Relaxed structures: Fm-3m BaO(100) on P-62m SrP(10-10)

6 cells of BaO(100) on 2 of SrP(10-10), with [011] along [1-210]; the film is strained by +3.2% and +3.0% in the plane and −1.7% along its normal. The learned potential PET-MAD placed the film on the substrate, for up to three pairs of terminations. DFT then relaxed up to 6 Å on each side of the interface, with the rest of the substrate held and the rest of the film rigid, and the same atoms of each slab alone.

The interface (42 Ba, 42 O, 48 P and 48 Sr atoms), relaxed in r2SCAN+rVV10:
180
Lattice="0 8.0547 0 -12.0537 0 0 0 0 60.48" pbc="T T F"
Sr -9.039 5.834 7.901
Sr -3.013 5.834 7.901
P -10.937 8.027 8.092
P -7.145 8.034 8.091
P -4.91 8.027 8.092
P -1.118 8.034 8.091
Sr -6.026 2.644 8.188
Sr 0.001 2.644 8.188
P -10.174 4.026 10.216
P -7.906 4.023 10.215
P -4.148 4.026 10.216
P -1.88 4.023 10.215
Sr -9.04 1.116 10.293
Sr -3.014 1.116 10.293
Sr -6.029 6.464 10.371
Sr -0.002 6.464 10.371
Sr -6.027 2.801 12.435
Sr 0 2.801 12.435
P -10.9 0 12.635
P -7.181 0 12.635
P -4.873 0 12.635
P -1.154 0 12.635
Sr -9.04 5.479 12.825
Sr -3.013 5.479 12.825
Sr -9.04 1.452 14.771
Sr -3.013 1.452 14.771
P -10.9 4.027 14.96
P -7.181 4.027 14.96
P -4.873 4.027 14.96
P -1.154 4.027 14.96
Sr -6.027 6.828 15.161
Sr 0 6.828 15.161
P -10.162 0 17.286
P -7.919 0 17.286
P -4.135 0 17.286
P -1.892 0 17.286
Sr -6.027 2.453 17.286
Sr 0 2.453 17.286
Sr -9.04 5.151 17.286
Sr -3.013 5.151 17.286
Sr -6.027 6.828 19.41
Sr 0 6.828 19.41
P -10.9 4.027 19.611
P -7.181 4.027 19.611
P -4.873 4.027 19.611
P -1.154 4.027 19.611
Sr -9.04 1.452 19.801
Sr -3.013 1.452 19.801
Sr -9.04 5.479 21.746
Sr -3.013 5.479 21.746
P -10.9 0 21.936
P -7.181 0 21.936
P -4.873 0 21.936
P -1.154 0 21.936
Sr -6.027 2.801 22.137
Sr 0 2.801 22.137
Sr -9.04 1.123 24.261
Sr -3.013 1.123 24.261
P -10.162 4.027 24.261
P -7.919 4.027 24.261
P -4.135 4.027 24.261
P -1.892 4.027 24.261
Sr -6.027 6.481 24.261
Sr 0 6.481 24.261
Sr -6.027 2.801 26.386
Sr 0 2.801 26.386
P -10.9 0 26.586
P -7.181 0 26.586
P -4.873 0 26.586
P -1.154 0 26.586
Sr -9.04 5.479 26.776
Sr -3.013 5.479 26.776
Sr -9.04 1.452 28.722
Sr -3.013 1.452 28.722
P -10.9 4.027 28.912
P -7.181 4.027 28.912
P -4.873 4.027 28.912
P -1.154 4.027 28.912
Sr -6.016 6.827 29.183
Sr -0.011 6.82 29.168
Sr -0.029 2.417 31.113
Sr -9.025 5.215 31.118
Sr -6.021 2.357 31.152
P -10.16 0.058 31.301
Sr -3.04 5.177 31.279
P -7.92 0.009 31.42
P -1.858 0.003 31.395
P -4.112 8.033 31.448
P -7.256 4.01 33.184
P -10.926 4.126 33.156
P -1.105 4.163 33.374
P -5.042 3.848 33.52
Sr -11.791 6.785 33.513
Sr -6.077 6.642 33.602
Sr -2.83 1.848 33.726
Sr -9.268 1.868 33.73
O -10.75 6.678 35.967
O -6.152 6.472 36.13
O -9.907 2.204 36.212
Ba -7.632 4.043 36.24
Ba -11.713 4.29 36.169
Ba -3.566 4.635 36.157
O -2.443 2.215 36.271
Ba -8.303 0.056 36.539
Ba -4.351 0.428 36.504
Ba -0.312 0.474 36.506
O -2.251 6.794 36.557
O -6.556 1.867 36.748
Ba -10.063 2.334 38.998
Ba -2.106 2.421 38.998
O -0.084 4.246 39.007
O -8.201 4.42 39.025
O -4.125 4.396 38.991
Ba -6.129 6.335 39.008
Ba -2.104 6.378 39.046
O -8.327 0.111 39.098
O -4.224 0.33 39.087
O -0.129 0.376 39.052
Ba -6.039 2.404 39.105
Ba -10.205 6.288 39.064
Ba -8.152 0.318 41.735
Ba -4.134 0.318 41.735
Ba -0.116 0.318 41.735
O -10.161 2.332 41.735
O -6.143 2.332 41.735
O -2.125 2.332 41.735
Ba -8.152 4.345 41.735
Ba -4.134 4.345 41.735
Ba -0.116 4.345 41.735
O -10.161 6.359 41.735
O -6.143 6.359 41.735
O -2.125 6.359 41.735
O -8.152 0.318 44.447
O -4.134 0.318 44.447
O -0.116 0.318 44.447
Ba -10.161 2.332 44.447
Ba -6.143 2.332 44.447
Ba -2.125 2.332 44.447
O -8.152 4.345 44.447
O -4.134 4.345 44.447
O -0.116 4.345 44.447
Ba -10.161 6.359 44.447
Ba -6.143 6.359 44.447
Ba -2.125 6.359 44.447
Ba -8.152 0.318 47.158
Ba -4.134 0.318 47.158
Ba -0.116 0.318 47.158
O -10.161 2.332 47.158
O -6.143 2.332 47.158
O -2.125 2.332 47.158
Ba -8.152 4.345 47.158
Ba -4.134 4.345 47.158
Ba -0.116 4.345 47.158
O -10.161 6.359 47.158
O -6.143 6.359 47.158
O -2.125 6.359 47.158
O -8.168 0.319 49.943
O -4.15 0.319 49.943
O -0.132 0.319 49.943
Ba -10.157 2.336 49.887
Ba -6.139 2.336 49.887
Ba -2.121 2.336 49.887
O -8.168 4.347 49.943
O -4.15 4.347 49.943
O -0.132 4.347 49.943
Ba -10.157 6.363 49.887
Ba -6.139 6.363 49.887
Ba -2.121 6.363 49.887
O -10.171 2.319 52.435
O -6.154 2.319 52.435
O -2.136 2.319 52.435
O -10.171 6.346 52.435
O -6.154 6.346 52.435
O -2.136 6.346 52.435
Ba -8.155 0.317 52.548
Ba -4.137 0.317 52.548
Ba -0.119 0.317 52.548
Ba -8.155 4.344 52.548
Ba -4.137 4.344 52.548
Ba -0.119 4.344 52.548

The strained slab of Fm-3m BaO(100) alone (42 Ba and 42 O atoms), relaxed in r2SCAN+rVV10:
84
Lattice="0 8.0547 0 -12.0537 0 0 0 0 30.24" pbc="T T F"
Ba -8.112 0.282 7.036
Ba -0.075 0.274 7.036
Ba -4.092 0.389 7.036
Ba -8.113 4.31 7.036
Ba -0.074 4.302 7.036
Ba -4.091 4.417 7.035
O -10.371 2.318 7.151
O -6.356 2.284 7.152
O -2.337 2.388 7.151
O -10.372 6.345 7.151
O -6.357 6.312 7.152
O -2.337 6.415 7.151
O -8.163 0.301 9.632
O -4.143 0.337 9.632
O -0.126 0.308 9.631
O -8.163 4.329 9.632
O -0.126 4.336 9.631
O -4.144 4.365 9.632
Ba -10.131 2.304 9.694
Ba -6.114 2.345 9.693
Ba -2.096 2.339 9.694
Ba -10.132 6.33 9.694
Ba -6.114 6.371 9.693
Ba -2.097 6.366 9.694
Ba -8.153 0.315 12.414
Ba -4.135 0.315 12.414
Ba -0.117 0.315 12.414
O -10.162 2.329 12.414
O -6.144 2.329 12.414
O -2.126 2.329 12.414
Ba -8.153 4.342 12.414
Ba -4.135 4.342 12.414
Ba -0.117 4.342 12.414
O -10.162 6.356 12.414
O -6.144 6.356 12.414
O -2.126 6.356 12.414
O -8.153 0.315 15.125
O -4.135 0.315 15.125
O -0.117 0.315 15.125
Ba -10.162 2.329 15.125
Ba -6.144 2.329 15.125
Ba -2.126 2.329 15.125
O -8.153 4.342 15.125
O -4.135 4.342 15.125
O -0.117 4.342 15.125
Ba -10.162 6.356 15.125
Ba -6.144 6.356 15.125
Ba -2.126 6.356 15.125
Ba -8.153 0.315 17.837
Ba -4.135 0.315 17.837
Ba -0.117 0.315 17.837
O -10.162 2.329 17.837
O -6.144 2.329 17.837
O -2.126 2.329 17.837
Ba -8.153 4.342 17.837
Ba -4.135 4.342 17.837
Ba -0.117 4.342 17.837
O -10.162 6.356 17.837
O -6.144 6.356 17.837
O -2.126 6.356 17.837
O -8.169 0.317 20.621
O -4.151 0.317 20.621
O -0.133 0.317 20.621
Ba -10.158 2.333 20.565
Ba -6.14 2.333 20.565
Ba -2.122 2.333 20.565
O -8.169 4.344 20.621
O -4.151 4.344 20.621
O -0.133 4.344 20.621
Ba -10.158 6.361 20.565
Ba -6.14 6.361 20.565
Ba -2.122 6.361 20.565
O -10.172 2.316 23.114
O -6.154 2.316 23.114
O -2.137 2.316 23.114
O -10.172 6.343 23.114
O -6.154 6.343 23.114
O -2.137 6.343 23.114
Ba -8.156 0.314 23.226
Ba -4.138 0.314 23.226
Ba -0.12 0.314 23.226
Ba -8.156 4.341 23.226
Ba -4.138 4.341 23.226
Ba -0.12 4.341 23.226
